Relaxed structures: P63/mmc MoTe2(0001) on Fm-3m ZrO2(111)

7 cells of MoTe2(0001) on 7 of ZrO2(111), with [5-1-40] along [2-31]; the film is strained by +1.3% and +1.3% in the plane and −0.9% along its normal. The learned potential PET-MAD placed the film on the substrate, for up to three pairs of terminations. DFT then relaxed up to 6 Å on each side of the interface, with the rest of the substrate held and the rest of the film rigid, and the same atoms of each slab alone.

The interface (28 Mo, 98 O, 56 Te and 49 Zr atoms), relaxed in r2SCAN+rVV10:
231
Lattice="-1.7963 9.3339 0 -7.1852 -6.2226 0 0 0 60.48" pbc="T T F"
O -7.182 -4.148 6.877
O -5.386 -1.037 6.877
O -1.793 -1.037 6.877
O -7.182 2.074 6.877
O -3.59 2.074 6.877
O -5.386 5.186 6.877
O -1.793 5.186 6.877
Zr -5.391 -3.12 7.671
Zr -7.187 -0.008 7.671
Zr -3.594 -0.008 7.671
Zr -5.391 3.103 7.671
Zr -1.798 3.103 7.671
Zr -3.594 6.214 7.671
Zr -1.798 9.326 7.671
O -7.183 -2.076 8.411
O -3.591 -2.076 8.411
O -5.387 1.035 8.411
O -1.794 1.035 8.411
O -7.183 4.146 8.411
O -3.591 4.146 8.411
O -1.794 7.258 8.411
O -5.388 -3.113 9.818
O -7.184 -0.002 9.818
O -3.592 -0.002 9.818
O -5.388 3.109 9.818
O -1.796 3.109 9.818
O -3.592 6.221 9.818
O -1.796 9.332 9.818
Zr -7.19 -2.076 10.564
Zr -3.597 -2.076 10.564
Zr -5.393 1.035 10.564
Zr -1.801 1.035 10.564
Zr -7.19 4.146 10.564
Zr -3.597 4.146 10.564
Zr -1.801 7.257 10.564
O -7.184 -4.15 11.293
O -5.388 -1.039 11.293
O -1.796 -1.039 11.293
O -7.184 2.073 11.293
O -3.592 2.072 11.293
O -5.388 5.184 11.293
O -1.796 5.184 11.293
O -7.185 -2.074 12.763
O -3.593 -2.074 12.763
O -5.389 1.037 12.763
O -1.796 1.037 12.763
O -7.185 4.148 12.763
O -3.593 4.148 12.763
O -1.796 7.26 12.763
Zr -7.185 -4.148 13.496
Zr -5.389 -1.037 13.496
Zr -1.796 -1.037 13.496
Zr -7.185 2.074 13.496
Zr -3.593 2.074 13.496
Zr -5.389 5.186 13.496
Zr -1.796 5.186 13.496
O -5.389 -3.111 14.23
O -7.185 0 14.23
O -3.593 0 14.23
O 0 0 14.23
O -5.389 3.111 14.23
O -1.796 3.111 14.23
O -3.593 6.223 14.23
O -7.185 -4.148 15.696
O -5.389 -1.037 15.696
O -1.796 -1.037 15.696
O -7.185 2.074 15.696
O -3.593 2.074 15.696
O -5.389 5.186 15.696
O -1.796 5.186 15.696
Zr -5.389 -3.111 16.43
Zr -7.185 0 16.43
Zr -3.593 0 16.43
Zr 0 0 16.43
Zr -5.389 3.111 16.43
Zr -1.796 3.111 16.43
Zr -3.593 6.223 16.43
O -7.185 -2.074 17.163
O -3.593 -2.074 17.163
O -5.389 1.037 17.163
O -1.796 1.037 17.163
O -7.185 4.148 17.163
O -3.593 4.148 17.163
O -1.796 7.26 17.163
O -5.389 -3.111 18.63
O -7.185 0 18.63
O -3.593 0 18.63
O 0 0 18.63
O -5.389 3.111 18.63
O -1.796 3.111 18.63
O -3.593 6.223 18.63
Zr -7.185 -2.074 19.363
Zr -3.593 -2.074 19.363
Zr -5.389 1.037 19.363
Zr -1.796 1.037 19.363
Zr -7.185 4.148 19.363
Zr -3.593 4.148 19.363
Zr -1.796 7.26 19.363
O -7.185 -4.148 20.096
O -5.389 -1.037 20.096
O -1.796 -1.037 20.096
O -7.185 2.074 20.096
O -3.593 2.074 20.096
O -5.389 5.186 20.096
O -1.796 5.186 20.096
O -7.182 -2.076 21.571
O -3.592 -2.075 21.574
O -5.386 1.04 21.572
O -1.797 1.038 21.574
O -3.595 4.146 21.572
O -7.186 4.152 21.573
O -1.799 7.261 21.569
Zr -7.181 -4.148 22.306
Zr -5.39 -1.041 22.304
Zr -1.797 -1.039 22.301
Zr -7.183 2.075 22.3
Zr -3.594 2.077 22.302
Zr -5.39 5.187 22.315
Zr -1.798 5.188 22.297
O -7.187 0.003 23.034
O -3.592 -0.001 23.044
O -0.002 -0.002 23.043
O -5.396 3.112 23.049
O -1.794 3.115 23.041
O -3.588 6.215 23.045
O -5.386 -3.108 23.056
O -1.8 -1.049 24.449
O -3.592 2.082 24.448
O -1.784 5.189 24.448
O -7.184 -4.154 24.453
O -5.399 -1.024 24.452
O -7.192 2.069 24.45
O -5.383 5.187 24.464
Zr -5.39 -3.105 25.211
Zr -7.187 0.004 25.176
Zr -3.591 -0.002 25.174
Zr -5.396 3.107 25.194
Zr -1.796 3.117 25.172
Zr -3.583 6.218 25.192
Zr -1.798 9.331 25.179
O -1.802 1.021 25.941
O -7.176 -2.08 25.97
O -3.614 -2.063 25.968
O -5.394 1.062 25.963
O -7.186 4.137 25.971
O -3.564 4.157 25.965
O -1.803 7.25 25.972
Te -5.603 -3.523 29.104
Te -5.085 0 29.125
Te -1.753 1.365 29.143
Te -7.913 2.241 29.117
Te -4.599 3.555 29.116
Te -1.25 4.917 29.12
Te -4.04 7.121 29.114
Mo -6.873 -5.159 30.893
Mo -6.378 -1.616 30.895
Mo -3.03 -0.288 30.895
Mo -5.864 1.934 30.897
Mo -2.537 3.29 30.898
Mo -5.349 5.5 30.882
Mo -2.005 6.838 30.901
Te -5.597 -3.535 32.67
Te -5.086 0.008 32.671
Te -1.752 1.355 32.667
Te -7.911 2.245 32.676
Te -4.589 3.573 32.669
Te -1.243 4.907 32.676
Te -4.063 7.121 32.671
Te -6.888 -5.166 36.159
Te -6.375 -1.61 36.159
Te -3.039 -0.276 36.159
Te -5.862 1.946 36.159
Te -2.526 3.279 36.159
Te -5.348 5.502 36.159
Te -2.012 6.835 36.159
Mo -5.606 -3.537 37.94
Mo -5.093 0.019 37.94
Mo -1.757 1.353 37.94
Mo -7.916 2.241 37.94
Mo -4.58 3.575 37.94
Mo -1.244 4.908 37.94
Mo -4.067 7.131 37.94
Te -6.888 -5.167 39.72
Te -6.375 -1.611 39.72
Te -3.039 -0.278 39.72
Te -5.862 1.944 39.72
Te -2.526 3.278 39.72
Te -5.349 5.5 39.72
Te -2.013 6.834 39.72
Te -5.607 -3.534 43.21
Te -5.094 0.022 43.21
Te -1.758 1.355 43.21
Te -7.917 2.244 43.21
Te -4.581 3.577 43.21
Te -1.245 4.911 43.21
Te -4.067 7.133 43.21
Mo -6.889 -5.164 44.99
Mo -6.376 -1.608 44.99
Mo -3.04 -0.275 44.99
Mo -5.863 1.947 44.99
Mo -2.527 3.281 44.99
Mo -5.35 5.503 44.99
Mo -2.014 6.837 44.99
Te -5.607 -3.537 46.771
Te -5.093 0.019 46.771
Te -1.758 1.353 46.771
Te -7.916 2.241 46.771
Te -4.58 3.575 46.771
Te -1.244 4.908 46.771
Te -4.067 7.131 46.771
Te -6.887 -5.17 50.176
Te -6.374 -1.615 50.176
Te -3.038 -0.281 50.176
Te -5.86 1.941 50.176
Te -2.524 3.274 50.176
Te -5.347 5.497 50.176
Te -2.011 6.83 50.176
Mo -5.606 -3.541 51.954
Mo -5.093 0.015 51.954
Mo -1.757 1.348 51.954
Mo -7.916 2.237 51.954
Mo -4.58 3.571 51.954
Mo -1.244 4.904 51.954
Mo -4.067 7.126 51.954
Te -6.886 -5.172 53.729
Te -6.373 -1.617 53.729
Te -3.037 -0.283 53.729
Te -5.86 1.939 53.729
Te -2.524 3.273 53.729
Te -5.347 5.495 53.729
Te -2.011 6.828 53.729

The strained slab of P63/mmc MoTe2(0001) alone (28 Mo and 56 Te atoms), relaxed in r2SCAN+rVV10:
84
Lattice="-1.7963 9.3339 0 -7.1852 -6.2226 0 0 0 38.4" pbc="T T F"
Te -5.589 -3.523 6.941
Te -5.076 0.032 6.941
Te -1.74 1.366 6.941
Te -7.899 2.255 6.941
Te -4.563 3.588 6.941
Te -1.227 4.922 6.941
Te -4.049 7.144 6.941
Mo -6.873 -5.15 8.719
Mo -6.359 -1.594 8.719
Mo -3.023 -0.261 8.719
Mo -5.846 1.962 8.719
Mo -2.51 3.295 8.719
Mo -5.333 5.518 8.719
Mo -1.997 6.851 8.719
Te -5.59 -3.52 10.496
Te -5.077 0.036 10.496
Te -1.741 1.369 10.496
Te -7.899 2.258 10.496
Te -4.564 3.592 10.496
Te -1.228 4.925 10.496
Te -4.05 7.148 10.496
Te -6.873 -5.154 13.889
Te -6.36 -1.598 13.889
Te -3.024 -0.264 13.889
Te -5.847 1.958 13.889
Te -2.511 3.291 13.889
Te -5.334 5.514 13.889
Te -1.998 6.847 13.889
Mo -5.592 -3.525 15.669
Mo -5.079 0.031 15.669
Mo -1.743 1.365 15.669
Mo -7.902 2.254 15.669
Mo -4.566 3.587 15.669
Mo -1.23 4.92 15.669
Mo -4.052 7.143 15.669
Te -6.874 -5.155 17.449
Te -6.361 -1.599 17.449
Te -3.025 -0.266 17.449
Te -5.847 1.957 17.449
Te -2.511 3.29 17.449
Te -5.334 5.512 17.449
Te -1.998 6.846 17.449
Te -5.593 -3.522 20.939
Te -5.079 0.034 20.939
Te -1.743 1.367 20.939
Te -7.902 2.256 20.939
Te -4.566 3.589 20.939
Te -1.23 4.923 20.939
Te -4.053 7.145 20.939
Mo -6.875 -5.152 22.72
Mo -6.362 -1.596 22.72
Mo -3.026 -0.263 22.72
Mo -5.848 1.96 22.72
Mo -2.512 3.293 22.72
Mo -5.335 5.515 22.72
Mo -1.999 6.849 22.72
Te -5.592 -3.524 24.5
Te -5.079 0.031 24.5
Te -1.743 1.365 24.5
Te -7.902 2.254 24.5
Te -4.566 3.587 24.5
Te -1.23 4.92 24.5
Te -4.053 7.143 24.5
Te -6.872 -5.158 27.905
Te -6.359 -1.603 27.905
Te -3.023 -0.269 27.905
Te -5.846 1.953 27.905
Te -2.51 3.286 27.905
Te -5.333 5.509 27.905
Te -1.997 6.842 27.905
Mo -5.592 -3.529 29.683
Mo -5.079 0.027 29.683
Mo -1.743 1.36 29.683
Mo -7.901 2.249 29.683
Mo -4.565 3.583 29.683
Mo -1.229 4.916 29.683
Mo -4.052 7.139 29.683
Te -6.872 -5.16 31.459
Te -6.359 -1.604 31.459
Te -3.023 -0.271 31.459
Te -5.845 1.951 31.459
Te -2.509 3.285 31.459
Te -5.332 5.507 31.459
Te -1.996 6.84 31.459
